Relaxed structures from a DFT study of interstitial H in amorphous In-Zn oxide (In:Zn = 2:1)

They can include metastable forms and reference structures, such as a clean host or a free molecule. Learned potentials proposed many of the starting structures, and made any amorphous part.

A periodic cell (HIn48O96Zn24, charge -1), relaxed in HSE06:
169
Lattice="13.0018 0 0 0 13.0018 0 0 0 13.0018" pbc="T T T"
O 3.928 4.029 0.144
O 6.723 5.22 0.107
O 6.776 12.905 0.107
In 8.734 4.772 0.28
O 4.624 7.449 0.296
Zn 2.619 2.739 0.688
Zn 12.707 3.911 0.78
O 7.6 2.779 1.012
O 2.202 6.221 1.029
In 5.619 3.407 1.243
Zn 0.291 6.769 1.221
Zn 5.99 6.493 1.343
O 9.817 12.089 1.332
O 4.274 1.638 1.395
In 2.896 8.271 1.382
O 12.303 10.461 1.512
O 0.217 0.58 1.63
Zn 10.057 10.203 1.632
In 11.005 0.85 1.814
O 4.675 9.569 1.923
In 7.775 12.543 1.96
O 11.726 2.778 2.104
Zn 4.466 11.483 2.087
O 9.468 4.783 2.179
O 12.797 5.252 2.189
Zn 0.586 11.835 2.222
O 4.974 5.045 2.546
O 1 8.174 2.505
O 2.17 3.142 2.641
O 7.067 7.536 2.558
O 10.354 8.599 2.624
O 2.754 12.264 2.586
In 2.864 5.221 2.722
O 9.031 1.076 2.807
In 8.482 3.09 3.034
O 5.91 12.447 3.02
In 3.198 1.346 3.241
Zn 0.361 2.087 3.191
O 3.563 7.369 3.171
In 12.301 9.183 3.16
In 11.266 4.488 3.343
O 6.452 3.007 3.43
In 8.981 7.128 3.473
In 5.381 8.346 3.526
O 8.377 11.284 3.561
O 11.451 0.35 3.904
O 0.314 10.973 3.965
Zn 6.033 1.26 4.13
H 12.073 12.632 4.099
O 1.484 0.848 4.439
In 5.981 4.86 4.4
O 7.957 5.361 4.37
In 1.927 7.89 4.464
O 9.862 3.273 4.608
O 10.612 6.086 4.597
O 2.921 9.735 4.569
In 2.349 11.721 4.572
In 9.504 12.683 4.6
O 12.64 3.339 4.68
O 2.316 5.703 4.72
O 4.329 1.542 4.928
In 6.636 11.44 4.932
O 12.825 8.412 5.049
O 7.403 0.478 5.213
O 5.56 6.889 5.162
O 8.839 8.289 5.222
O 5.898 9.453 5.237
O 4.422 11.82 5.642
In 0.977 4.514 5.697
O 10.989 11.175 5.738
In 9.284 4.88 5.94
Zn 11.54 7.157 5.929
In 11.233 2.34 5.965
In 12.93 10.401 6.024
Zn 9.517 9.846 6.113
O 9.95 0.756 6.315
O 5.146 4.475 6.267
In 7.146 7.787 6.258
In 4.068 9.833 6.302
O 8.034 11.109 6.444
In 4.055 6.255 6.525
O 2.796 7.954 6.491
O 1.44 11.797 6.477
Zn 4.45 0.537 6.61
In 1.372 0.939 6.555
O 1.862 2.994 6.629
O 0.078 6.029 6.755
O 10.781 4.021 7.137
O 7.932 5.955 7.145
In 7.976 0.95 7.164
O 12.444 1.185 7.29
O 8.015 3.052 7.555
O 10.653 7.101 7.666
O 0.094 9.208 7.697
In 10.948 12.211 7.677
In 1.203 7.447 7.842
O 6.001 0.421 7.877
In 6.473 4.54 7.898
O 3.002 1.024 7.967
O 2.723 5.487 8.016
O 7.696 8.575 8.098
O 10.197 10.143 8.091
O 4.665 10.16 8.247
In 2.925 3.353 8.313
O 5.192 6.995 8.275
In 11.887 5.253 8.437
Zn 8.304 10.699 8.377
O 9.033 12.65 8.482
O 4.988 3.382 8.876
In 11.444 8.701 8.945
In 8.797 6.836 8.98
Zn 5.536 11.796 8.967
Zn 12.512 2.043 9.096
O 0.244 3.826 9.227
In 6.098 8.754 9.423
In 9.013 3.534 9.521
O 2.375 8.14 9.458
In 5.801 1.651 9.607
In 3.651 6.474 9.65
O 12.755 6.902 9.556
Zn 3.271 9.864 9.606
O 7.516 5.031 9.666
O 10.221 5.262 9.748
O 10.666 2.154 9.814
In 0.031 11.584 9.811
O 6.979 10.805 9.851
In 2.629 0.622 10.04
Zn 9.478 0.646 9.991
O 7.788 1.821 10.06
O 2.195 11.394 10.071
O 0.509 0.754 10.243
O 2.747 2.816 10.329
O 4.696 0.016 10.355
O 10.088 7.949 10.376
O 12.756 9.514 10.533
O 7.349 7.593 10.712
O 4.615 9.094 10.846
Zn 1.062 4.078 10.994
O 4.769 5.478 10.989
O 2.068 5.882 11.14
In 1.049 7.739 11.076
Zn 4.326 3.588 11.222
Zn 6.629 5.85 11.226
In 11.106 6.29 11.432
Zn 7.46 11.492 11.65
O 8.868 12.838 11.585
Zn 11.005 2.771 11.693
O 5.634 2.171 11.79
O 9.133 3.341 11.844
O 11.953 4.461 12.043
In 8.806 8.502 11.976
O 0.206 11.679 12.11
O 2.567 0.36 12.242
In 7.758 1.697 12.216
In 2.329 11.2 12.198
In 0.404 0.817 12.477
Zn 10.374 12.105 12.468
In 4.716 0.402 12.633
O 11.269 1.002 12.629
Zn 3.512 5.879 12.579
O 12.529 7.518 12.584
In 12.355 9.709 12.589
O 10.253 10.04 12.559
O 0.991 2.87 12.692
O 9.478 6.64 12.722
O 1.891 9.194 12.696
O 7.352 9.848 12.723
In 5.333 9.386 12.784
O 4.289 11.321 12.992
